Relaxed structures: Pnma Ir2Si(010) on Ama2 Sr2GeSe4(100)

2 cells of Ir2Si(010) on 2 of Sr2GeSe4(100), with [001] along [001]; the film is strained by +0.3% and −2.7% in the plane and +1.5% along its normal. The learned potential PET-MAD placed the film on the substrate, for up to three pairs of terminations. DFT then relaxed up to 6 Å on each side of the interface, with the rest of the substrate held and the rest of the film rigid, and the same atoms of each slab alone.

The interface (8 Ge, 48 Ir, 32 Se, 24 Si and 16 Sr atoms), relaxed in r2SCAN+rVV10:
128
Lattice="4.2842 6.0814 0 -8.6325 6.0814 0 0 0 44.8" pbc="T T F"
Sr -8.513 6.021 6.584
Se 1.458 6.851 6.822
Se -5.486 6.53 6.9
Se -2.142 7.583 8.378
Se -2.486 4.255 8.603
Ge -4.462 7.771 8.637
Se -4.857 10.132 8.717
Se 0.225 1.731 8.83
Ge -2.149 1.953 8.752
Sr 0.637 4.69 8.886
Sr -5.51 4.27 9.111
Se -5.17 6.9 10.726
Se 1.234 7.047 10.726
Sr -2.142 6.195 11.197
Sr -4.351 12.145 11.276
Se -0.351 3.495 11.902
Se -2.526 9.577 11.902
Sr -2.434 2.212 13.85
Ge -6.107 4.638 13.85
Ge 0.352 4.638 13.85
Se -3.778 5.083 13.85
Se 2.68 5.083 13.85
Se -7.174 6.765 13.85
Se -0.715 6.765 13.85
Sr -4.608 8.293 13.85
Se -0.351 3.495 15.798
Se -2.526 9.577 15.798
Sr 0.001 0.002 16.423
Sr -2.173 6.083 16.423
Se -5.223 6.927 17.049
Se 1.236 6.927 17.049
Se 0.153 1.604 18.997
Ge -2.209 1.893 18.997
Se -2.574 4.235 18.997
Sr -5.73 4.534 18.997
Sr 0.728 4.534 18.997
Se -2.021 7.685 18.997
Ge -4.383 7.974 18.997
Se -4.748 10.316 18.997
Se -5.223 6.927 20.945
Se 1.236 6.927 20.945
Sr -2.05 6.112 21.58
Sr 0.056 0.431 21.787
Se -2.87 9.776 21.921
Se 0.142 3.591 22.31
Sr -5.466 8.946 23.255
Se -3.779 4.11 23.391
Ge -6.1 4.334 23.902
Ge 0.617 4.95 24.22
Se 2.872 5.634 24.402
Se -0.826 6.766 24.354
Se -6.597 6.51 24.635
Sr -2.583 2.162 25.325
Se -3.099 9.115 25.5
Sr -3.554 6.12 25.587
Se 0.344 3.323 26.067
Ir 1.881 3.444 28.02
Ir -2.811 9.279 28.002
Ir -0.747 4.369 28.082
Si -5.501 5.057 28.091
Si -0.514 7.616 28.07
Si -4.715 10.715 28.081
Ir -3.562 3.682 28.199
Ir 1.457 6.289 28.183
Ir -7.817 6.791 28.19
Ir -5.092 7.39 28.21
Si -1.226 2.006 28.291
Ir -2.523 6.415 28.285
Si -2.197 4.396 30.104
Si 1.336 4.652 30.055
Ir -6.994 4.98 30.131
Si -6.49 7.399 30.137
Si -3.153 7.774 30.103
Ir -0.993 8.943 30.149
Ir -2.693 1.99 30.22
Ir 0.087 2.56 30.235
Ir -4.3 5.556 30.218
Ir 3.377 5.994 30.16
Ir -0.518 6.157 30.168
Ir -4.93 9.348 30.172
Ir -2.458 6.402 32.132
Ir -5.049 7.334 32.145
Si -1.238 1.889 32.179
Ir 1.847 3.367 32.175
Ir -3.493 3.712 32.192
Ir -0.732 4.282 32.176
Si -5.58 4.932 32.177
Ir 1.465 6.126 32.184
Ir -7.778 6.741 32.178
Si -0.385 7.673 32.161
Ir -2.865 9.172 32.181
Si -4.707 10.733 32.175
Ir -2.685 1.979 34.2
Ir 0.056 2.547 34.18
Si -2.152 4.367 34.171
Si 1.287 4.666 34.172
Ir -7.001 5.02 34.2
Ir -4.26 5.588 34.18
Ir 3.356 5.971 34.199
Ir -0.572 6.238 34.177
Si -6.468 7.407 34.171
Si -3.029 7.707 34.172
Ir -0.96 9.012 34.199
Ir -4.888 9.279 34.177
Si -1.225 1.912 36.224
Ir 1.814 3.329 36.176
Ir -3.432 3.749 36.159
Ir -0.716 4.323 36.179
Si -5.541 4.952 36.224
Ir 1.439 6.082 36.162
Ir -2.502 6.37 36.176
Ir -7.749 6.79 36.159
Ir -5.032 7.364 36.179
Si -0.404 7.66 36.224
Ir -2.877 9.123 36.162
Si -4.72 10.7 36.224
Ir -2.644 1.964 38.133
Ir -6.96 5.005 38.133
Ir 3.385 5.936 38.134
Ir -0.932 8.976 38.134
Ir 0.093 2.562 38.158
Si -2.175 4.294 38.25
Ir -4.223 5.602 38.158
Ir -0.573 6.2 38.158
Si -6.491 7.335 38.25
Ir -4.889 9.241 38.158
Si 1.349 4.708 38.251
Si -2.967 7.749 38.251

The strained slab of Pnma Ir2Si(010) alone (48 Ir and 24 Si atoms), relaxed in r2SCAN+rVV10:
72
Lattice="4.2842 6.0814 0 -8.6325 6.0814 0 0 0 24" pbc="T T F"
Si -1.224 2.01 6.901
Si -5.541 5.05 6.901
Si -0.488 7.639 6.902
Si -4.804 10.68 6.902
Ir 1.775 3.417 7.029
Ir -3.531 3.74 7.024
Ir -0.803 4.34 7.028
Ir 1.421 6.187 7.025
Ir -2.541 6.458 7.029
Ir -7.847 6.781 7.024
Ir -5.12 7.381 7.028
Ir -2.895 9.228 7.025
Ir -2.674 1.98 8.977
Ir 0.04 2.549 9.013
Si -2.188 4.402 8.954
Si 1.252 4.701 8.955
Ir -6.99 5.02 8.977
Ir -4.276 5.59 9.013
Ir 3.369 5.974 8.976
Ir -0.57 6.267 9.014
Si -6.504 7.442 8.954
Si -3.064 7.742 8.955
Ir -0.947 9.015 8.976
Ir -4.886 9.307 9.014
Si -1.246 1.898 10.993
Ir 1.844 3.379 10.978
Ir -3.48 3.72 10.995
Ir -0.744 4.289 10.978
Si -5.562 4.938 10.993
Ir 1.459 6.147 10.995
Ir -2.473 6.42 10.978
Ir -7.796 6.761 10.995
Ir -5.06 7.33 10.978
Si -0.389 7.698 10.992
Ir -2.857 9.188 10.995
Si -4.705 10.739 10.992
Ir -2.683 1.989 13.022
Ir 0.058 2.556 13.002
Si -2.151 4.376 12.993
Si 1.288 4.675 12.994
Ir -7 5.029 13.022
Ir -4.259 5.597 13.002
Ir 3.357 5.98 13.021
Ir -0.57 6.247 12.999
Si -6.467 7.417 12.993
Si -3.028 7.716 12.994
Ir -0.959 9.021 13.021
Ir -4.886 9.288 12.999
Si -1.224 1.921 15.046
Ir 1.816 3.339 14.998
Ir -3.431 3.758 14.981
Ir -0.715 4.332 15.001
Si -5.54 4.962 15.046
Ir 1.44 6.092 14.984
Ir -2.501 6.38 14.998
Ir -7.747 6.799 14.981
Ir -5.031 7.373 15.001
Si -0.403 7.669 15.046
Ir -2.876 9.132 14.984
Si -4.719 10.709 15.046
Ir -2.643 1.974 16.955
Ir 0.094 2.571 16.98
Ir -6.959 5.014 16.955
Ir -4.222 5.612 16.98
Ir 3.386 5.945 16.956
Ir -0.571 6.21 16.98
Ir -0.93 8.986 16.956
Ir -4.888 9.25 16.98
Si -2.174 4.303 17.072
Si 1.351 4.717 17.073
Si -6.49 7.344 17.072
Si -2.966 7.758 17.073
